Relaxed structures: P63/mmc Hf(10-10) on Pnnm NiSb2(010)

5 cells of Hf(10-10) on 4 of NiSb2(010), with [0001] along [100]; the film is strained by +3.0% and −3.3% in the plane and +0.6% along its normal. The learned potential PET-MAD placed the film on the substrate, for up to three pairs of terminations. DFT then relaxed up to 6 Å on each side of the interface, with the rest of the substrate held and the rest of the film rigid, and the same atoms of each slab alone.

The interface (Hf50Ni16Sb32), relaxed in r2SCAN+rVV10:
98
Lattice="0 5.172 0 -15.3919 0 0 0 0 38.4" pbc="T T F"
Sb -11.546 3.718 6.893
Sb -7.698 3.718 6.893
Sb -3.85 3.718 6.893
Sb -0.002 3.718 6.893
Ni -13.47 2.536 7.998
Ni -9.622 2.536 7.998
Ni -5.774 2.536 7.998
Ni -1.926 2.536 7.998
Sb -11.544 0.966 8.524
Sb -7.696 0.966 8.524
Sb -3.848 0.966 8.524
Sb 0 0.966 8.524
Sb -13.469 3.743 10.121
Sb -9.621 3.743 10.121
Sb -5.773 3.743 10.121
Sb -1.925 3.743 10.121
Ni -11.545 0.005 10.966
Ni -7.697 0.005 10.966
Ni -3.849 0.005 10.966
Ni -0.001 0.005 10.966
Sb -13.468 1.45 11.84
Sb -9.62 1.45 11.84
Sb -5.772 1.45 11.84
Sb -1.924 1.45 11.84
Sb -11.534 4.042 13.207
Sb -0.01 4.042 13.207
Sb -7.686 4.086 13.247
Sb -3.857 4.086 13.247
Ni -13.468 2.589 14.08
Ni -9.604 2.61 14.121
Ni -5.772 2.647 14.114
Ni -1.94 2.61 14.121
Sb -11.542 1.136 14.948
Sb -0.001 1.136 14.948
Sb -7.665 1.197 15.039
Sb -3.879 1.197 15.039
Sb -13.467 3.726 16.29
Sb -9.615 3.787 16.37
Sb -5.771 3.754 16.44
Sb -1.928 3.787 16.369
Ni -15.335 5.082 17.212
Ni -11.599 5.082 17.212
Ni -7.766 0.104 17.327
Ni -3.776 0.104 17.326
Sb -13.467 1.372 18.037
Sb -9.791 1.341 18.175
Sb -1.752 1.341 18.175
Sb -5.771 0.524 18.944
Hf -7.409 3.138 18.897
Hf -4.133 3.138 18.898
Hf -10.384 3.838 19.351
Hf -1.158 3.838 19.35
Hf -13.467 3.892 19.377
Hf -15.153 1.163 20.409
Hf -11.782 1.163 20.409
Hf -8.415 0.689 20.594
Hf -3.127 0.689 20.595
Hf -5.771 2.073 21.23
Hf -5.771 4.504 21.845
Hf -8.739 3.398 22.007
Hf -2.804 3.398 22.006
Hf -15.043 3.683 22.096
Hf -11.891 3.684 22.096
Hf -10.397 1.009 23.136
Hf -1.145 1.008 23.136
Hf -13.467 1.052 23.083
Hf -7.438 0.992 23.39
Hf -4.105 0.992 23.39
Hf -13.466 3.573 24.955
Hf -10.387 3.573 24.955
Hf -7.309 3.573 24.955
Hf -4.23 3.573 24.955
Hf -1.152 3.573 24.955
Hf -15.006 0.988 25.94
Hf -11.927 0.988 25.94
Hf -8.849 0.988 25.94
Hf -5.771 0.988 25.94
Hf -2.692 0.988 25.94
Hf -15.009 3.574 27.722
Hf -11.93 3.574 27.722
Hf -8.852 3.574 27.722
Hf -5.774 3.574 27.722
Hf -2.695 3.574 27.722
Hf -13.473 0.994 28.725
Hf -10.394 0.994 28.725
Hf -7.316 0.994 28.725
Hf -4.237 0.994 28.725
Hf -1.159 0.994 28.725
Hf -13.477 3.575 30.465
Hf -10.399 3.575 30.465
Hf -7.321 3.575 30.465
Hf -4.242 3.575 30.465
Hf -1.164 3.575 30.465
Hf -15.019 0.993 31.38
Hf -11.94 0.993 31.38
Hf -8.862 0.993 31.38
Hf -5.784 0.993 31.38
Hf -2.705 0.993 31.38

The strained slab of P63/mmc Hf(10-10) alone (Hf50), relaxed in r2SCAN+rVV10:
50
Lattice="0 5.172 0 -15.3919 0 0 0 0 25.6" pbc="T T F"
Hf -13.46 3.767 6.893
Hf -10.383 3.766 6.894
Hf -7.303 3.767 6.893
Hf -4.225 3.764 6.894
Hf -1.148 3.769 6.893
Hf -15.001 1.17 7.806
Hf -11.923 1.176 7.806
Hf -8.844 1.172 7.806
Hf -5.766 1.176 7.806
Hf -2.687 1.174 7.805
Hf -15 3.757 9.517
Hf -11.921 3.763 9.517
Hf -8.843 3.758 9.517
Hf -5.765 3.763 9.517
Hf -2.686 3.761 9.518
Hf -13.461 1.172 10.53
Hf -10.382 1.172 10.53
Hf -7.304 1.173 10.53
Hf -4.226 1.174 10.529
Hf -1.147 1.173 10.53
Hf -13.458 3.757 12.314
Hf -10.38 3.757 12.314
Hf -7.301 3.757 12.314
Hf -4.223 3.757 12.314
Hf -1.145 3.757 12.314
Hf -14.998 1.171 13.3
Hf -11.92 1.171 13.3
Hf -8.841 1.171 13.3
Hf -5.763 1.171 13.3
Hf -2.685 1.171 13.3
Hf -15.001 3.758 15.081
Hf -11.923 3.758 15.081
Hf -8.844 3.758 15.081
Hf -5.766 3.758 15.081
Hf -2.688 3.758 15.081
Hf -13.465 1.178 16.084
Hf -10.387 1.178 16.084
Hf -7.308 1.178 16.084
Hf -4.23 1.178 16.084
Hf -1.152 1.178 16.084
Hf -13.47 3.758 17.824
Hf -10.391 3.758 17.824
Hf -7.313 3.758 17.824
Hf -4.235 3.758 17.824
Hf -1.156 3.758 17.824
Hf -15.011 1.177 18.739
Hf -11.933 1.177 18.739
Hf -8.854 1.177 18.739
Hf -5.776 1.177 18.739
Hf -2.698 1.177 18.739
